Relaxed structures: R-3m NaInS2(10-11) on Fd-3m Si(111)

4 cells of NaInS2(10-11) on 8 of Si(111), with [1-210] along [10-1]; the film is strained by +0.9% and −0.1% in the plane and +0.0% along its normal. The learned potential PET-MAD placed the film on the substrate, for up to three pairs of terminations. DFT then relaxed up to 6 Å on each side of the interface, with the rest of the substrate held and the rest of the film rigid, and the same atoms of each slab alone.

The interface (8 H, 24 In, 24 Na, 48 S and 128 Si atoms), relaxed in r2SCAN+rVV10:
232
Lattice="-7.6806 0 0 3.8403 -13.3032 0 0 0 60.48" pbc="T T F"
H -3.829 -13.297 7.905
H 0.012 -13.297 7.905
H -1.909 -9.972 7.905
H 1.932 -9.972 7.905
H -3.829 -6.646 7.905
H 0.012 -6.646 7.905
H -5.749 -3.32 7.905
H -1.909 -3.32 7.905
Si -3.832 -13.299 9.399
Si 0.009 -13.299 9.399
Si -1.912 -9.973 9.399
Si 1.929 -9.973 9.399
Si -3.832 -6.648 9.399
Si 0.009 -6.648 9.399
Si -5.752 -3.322 9.399
Si -1.912 -3.322 9.399
Si -1.913 -12.192 10.155
Si 1.928 -12.192 10.155
Si -3.833 -8.866 10.155
Si 0.008 -8.866 10.155
Si -5.753 -5.54 10.155
Si -1.913 -5.54 10.155
Si -3.833 -2.215 10.155
Si 0.008 -2.215 10.155
Si -1.911 -12.191 12.504
Si 1.929 -12.191 12.504
Si -3.831 -8.865 12.504
Si 0.009 -8.865 12.504
Si -5.751 -5.539 12.504
Si -1.911 -5.539 12.504
Si -3.831 -2.214 12.504
Si 0.009 -2.214 12.504
Si -3.831 -11.083 13.284
Si 0.01 -11.083 13.284
Si -1.911 -7.757 13.284
Si 1.93 -7.757 13.284
Si -3.831 -4.431 13.284
Si 0.01 -4.431 13.284
Si -5.751 -1.106 13.284
Si -1.911 -1.106 13.284
Si -3.84 -11.086 15.63
Si 0 -11.086 15.63
Si -1.92 -7.76 15.63
Si 1.92 -7.76 15.63
Si -3.84 -4.434 15.63
Si 0 -4.434 15.63
Si -5.76 -1.109 15.63
Si -1.92 -1.109 15.63
Si -1.92 -9.977 16.414
Si 1.92 -9.977 16.414
Si -3.84 -6.652 16.414
Si 0 -6.652 16.414
Si -5.76 -3.326 16.414
Si -1.92 -3.326 16.414
Si -3.84 0 16.414
Si 0 0 16.414
Si -1.92 -9.977 18.766
Si 1.92 -9.977 18.766
Si -3.84 -6.652 18.766
Si 0 -6.652 18.766
Si -5.76 -3.326 18.766
Si -1.92 -3.326 18.766
Si -3.84 0 18.766
Si 0 0 18.766
Si -1.92 -12.195 19.55
Si 1.92 -12.195 19.55
Si -3.84 -8.869 19.55
Si 0 -8.869 19.55
Si -5.76 -5.543 19.55
Si -1.92 -5.543 19.55
Si -3.84 -2.217 19.55
Si 0 -2.217 19.55
Si -1.92 -12.195 21.901
Si 1.92 -12.195 21.901
Si -3.84 -8.869 21.901
Si 0 -8.869 21.901
Si -5.76 -5.543 21.901
Si -1.92 -5.543 21.901
Si -3.84 -2.217 21.901
Si 0 -2.217 21.901
Si -3.84 -11.086 22.685
Si 0 -11.086 22.685
Si -1.92 -7.76 22.685
Si 1.92 -7.76 22.685
Si -3.84 -4.434 22.685
Si 0 -4.434 22.685
Si -5.76 -1.109 22.685
Si -1.92 -1.109 22.685
Si -3.84 -11.086 25.037
Si 0 -11.086 25.037
Si -1.92 -7.76 25.037
Si 1.92 -7.76 25.037
Si -3.84 -4.434 25.037
Si 0 -4.434 25.037
Si -5.76 -1.109 25.037
Si -1.92 -1.109 25.037
Si -1.92 -9.977 25.821
Si 1.92 -9.977 25.821
Si -3.84 -6.652 25.821
Si 0 -6.652 25.821
Si -5.76 -3.326 25.821
Si -1.92 -3.326 25.821
Si -3.84 0 25.821
Si 0 0 25.821
Si -0.038 -13.285 28.185
Si 3.81 -13.279 28.184
Si -1.955 -9.997 28.168
Si 1.877 -10.001 28.163
Si -3.816 -6.632 28.186
Si 0.031 -6.625 28.185
Si -5.722 -3.354 28.166
Si -1.895 -3.344 28.166
Si -3.887 -8.869 28.881
Si -0.04 -8.855 28.896
Si -3.809 -2.21 28.907
Si 0.04 -2.215 28.868
Si -1.965 -12.194 29.038
Si 1.869 -12.201 29.026
Si -5.719 -5.548 29.047
Si -1.882 -5.544 29.028
Si -3.93 -8.904 31.194
Si -0.069 -8.828 31.219
Si -3.78 -2.221 31.231
Si 0.081 -2.209 31.18
Si -2.012 -12.13 31.434
Si 1.826 -12.134 31.418
Si -5.663 -5.488 31.448
Si -1.848 -5.469 31.42
Si -2.044 -7.79 31.995
Si -1.822 -1.152 32.009
Si -5.704 -1.126 32.035
Si 1.872 -7.791 32.055
Si -3.967 -11.012 32.224
Si -0.133 -10.941 32.201
Si -3.727 -4.337 32.242
Si 0.128 -4.308 32.197
Na 0.252 -13.119 34.009
Na -0.241 -6.482 34.013
S -2.272 -8.189 34.116
S -1.607 -1.577 34.128
S 1.729 -8.21 34.177
S -5.584 -1.49 34.162
In -4.48 -10.302 34.756
In -0.651 -10.109 34.799
In -3.207 -3.593 34.773
In 0.631 -3.501 34.797
S -2.589 -11.596 35.831
S -5.097 -4.952 35.817
S 1.206 -11.573 35.87
S -1.228 -4.926 35.87
Na -2.99 -6.916 36.544
Na -0.884 -0.259 36.549
Na 1.09 -7.005 36.792
Na -4.921 -0.355 36.787
S -3.046 -2.27 37.24
S -4.646 -8.941 37.287
S -0.804 -8.893 37.253
S -6.9 -2.273 37.286
In -2.802 -10.473 38.187
In 1.038 -10.455 38.221
In -4.887 -3.827 38.178
In -1.062 -3.809 38.224
S -0.968 -12.1 39.047
S 2.872 -12.1 39.047
S -2.888 -5.449 39.047
S 0.952 -5.449 39.047
Na -4.808 -7.439 39.831
Na -0.967 -7.439 39.831
Na -6.728 -0.788 39.831
Na -2.888 -0.788 39.831
S -2.888 -9.43 40.617
S 0.952 -9.43 40.617
S -4.808 -2.778 40.617
S -0.968 -2.778 40.617
In -0.968 -11.037 41.457
In 2.872 -11.037 41.457
In -2.888 -4.386 41.457
In 0.952 -4.386 41.457
S -2.888 -12.644 42.301
S 0.952 -12.644 42.301
S -4.808 -5.993 42.301
S -0.968 -5.993 42.301
Na -2.888 -7.983 43.084
Na 0.953 -7.983 43.084
Na -4.808 -1.332 43.084
Na -0.967 -1.332 43.084
S -0.968 -9.973 43.871
S 2.873 -9.973 43.871
S -2.888 -3.322 43.871
S 0.952 -3.322 43.871
In -2.888 -11.581 44.711
In 0.952 -11.581 44.711
In -4.808 -4.93 44.711
In -0.968 -4.93 44.711
S -0.968 -13.188 45.554
S 2.872 -13.188 45.554
S -2.888 -6.537 45.554
S 0.952 -6.537 45.554
Na -4.808 -8.527 46.338
Na -0.967 -8.527 46.338
Na -6.728 -1.876 46.338
Na -2.888 -1.876 46.338
S -2.888 -10.518 47.125
S 0.953 -10.518 47.125
S -4.808 -3.866 47.125
S -0.968 -3.866 47.125
In -0.967 -12.103 47.947
In -2.887 -5.451 47.947
In 2.872 -12.118 47.97
In 0.952 -5.466 47.97
S -4.784 -7.143 48.716
S -0.993 -7.133 48.715
S -6.704 -0.491 48.716
S -2.913 -0.481 48.715
Na -2.928 -9.081 49.713
Na 0.993 -9.099 49.7
Na -4.848 -2.429 49.713
Na -0.927 -2.447 49.7
S 2.892 -11.133 50.406
S 0.972 -4.481 50.406
S -0.987 -11.071 50.451
S -2.907 -4.419 50.451
In -2.902 -12.92 51.093
In 0.978 -12.838 51.077
In -4.822 -6.269 51.093
In -0.942 -6.187 51.077
S 0.929 -7.519 52.154
S -2.85 -7.41 52.215
S -0.991 -0.868 52.154
S -4.77 -0.759 52.215
Na -1 -9.373 52.614
Na -2.92 -2.721 52.614

The strained slab of R-3m NaInS2(10-11) alone (24 In, 24 Na and 48 S atoms), relaxed in r2SCAN+rVV10:
96
Lattice="-7.6806 0 0 3.8403 -13.3032 0 0 0 33.6" pbc="T T F"
Na 0.978 -13.274 7.207
Na -0.941 -6.622 7.207
S 0.92 -8.569 7.697
S -2.862 -8.491 7.726
S -1 -1.917 7.696
S -4.783 -1.841 7.727
In -0.991 -9.803 8.812
In -4.794 -9.734 8.794
In -2.911 -3.152 8.812
In -6.715 -3.083 8.794
S 0.965 -11.571 9.425
S -0.953 -4.92 9.426
S -2.913 -11.513 9.482
S -4.833 -4.861 9.482
Na -2.929 -6.895 10.17
Na 0.987 -6.91 10.164
Na -0.934 -0.259 10.163
Na -4.851 -0.243 10.168
S -0.951 -8.855 11.17
S -4.833 -8.844 11.167
S -6.753 -2.192 11.166
S -2.87 -2.203 11.17
In -2.893 -10.524 11.915
In 0.947 -10.535 11.933
In -4.813 -3.873 11.915
In -0.973 -3.884 11.934
S -0.974 -12.121 12.761
S 2.866 -12.121 12.761
S -2.894 -5.47 12.761
S 0.946 -5.47 12.761
Na -4.814 -7.46 13.545
Na -0.973 -7.46 13.545
Na -6.734 -0.808 13.545
Na -2.893 -0.808 13.545
S -2.894 -9.45 14.332
S 0.946 -9.45 14.332
S -4.814 -2.799 14.332
S -0.974 -2.799 14.332
In -0.974 -11.058 15.171
In 2.866 -11.058 15.171
In -2.894 -4.406 15.171
In 0.946 -4.406 15.171
S -2.894 -12.665 16.015
S 0.946 -12.665 16.015
S -4.814 -6.013 16.015
S -0.974 -6.013 16.015
Na -2.894 -8.004 16.799
Na 0.947 -8.004 16.799
Na -4.814 -1.352 16.799
Na -0.973 -1.352 16.799
S -0.974 -9.994 17.585
S 2.867 -9.994 17.585
S -2.894 -3.342 17.585
S 0.947 -3.342 17.585
In -2.894 -11.602 18.425
In 0.946 -11.602 18.425
In -4.814 -4.95 18.425
In -0.974 -4.95 18.425
S -0.974 -13.209 19.269
S 2.866 -13.209 19.269
S -2.894 -6.558 19.269
S 0.946 -6.558 19.269
Na -4.814 -8.548 20.052
Na -0.973 -8.548 20.052
Na -6.734 -1.896 20.052
Na -2.893 -1.896 20.052
S -2.894 -10.538 20.839
S 0.946 -10.538 20.839
S -4.814 -3.886 20.839
S -0.974 -3.886 20.839
In -0.973 -12.123 21.662
In 2.866 -12.138 21.684
In -2.893 -5.472 21.662
In 0.946 -5.487 21.684
S -4.79 -7.164 22.43
S -0.999 -7.154 22.43
S -6.71 -0.512 22.43
S -2.919 -0.502 22.43
Na -2.934 -9.101 23.427
Na 0.987 -9.12 23.415
Na -0.933 -2.468 23.415
Na -4.854 -2.45 23.427
S 2.886 -11.153 24.12
S 0.966 -4.502 24.12
S -0.993 -11.091 24.165
S -2.913 -4.44 24.165
In -2.908 -12.941 24.807
In 0.972 -12.859 24.791
In -4.828 -6.289 24.807
In -0.948 -6.207 24.791
S 0.923 -7.54 25.868
S -2.856 -7.431 25.929
S -0.997 -0.888 25.868
S -4.776 -0.779 25.929
Na -1.006 -9.394 26.328
Na -2.926 -2.742 26.328
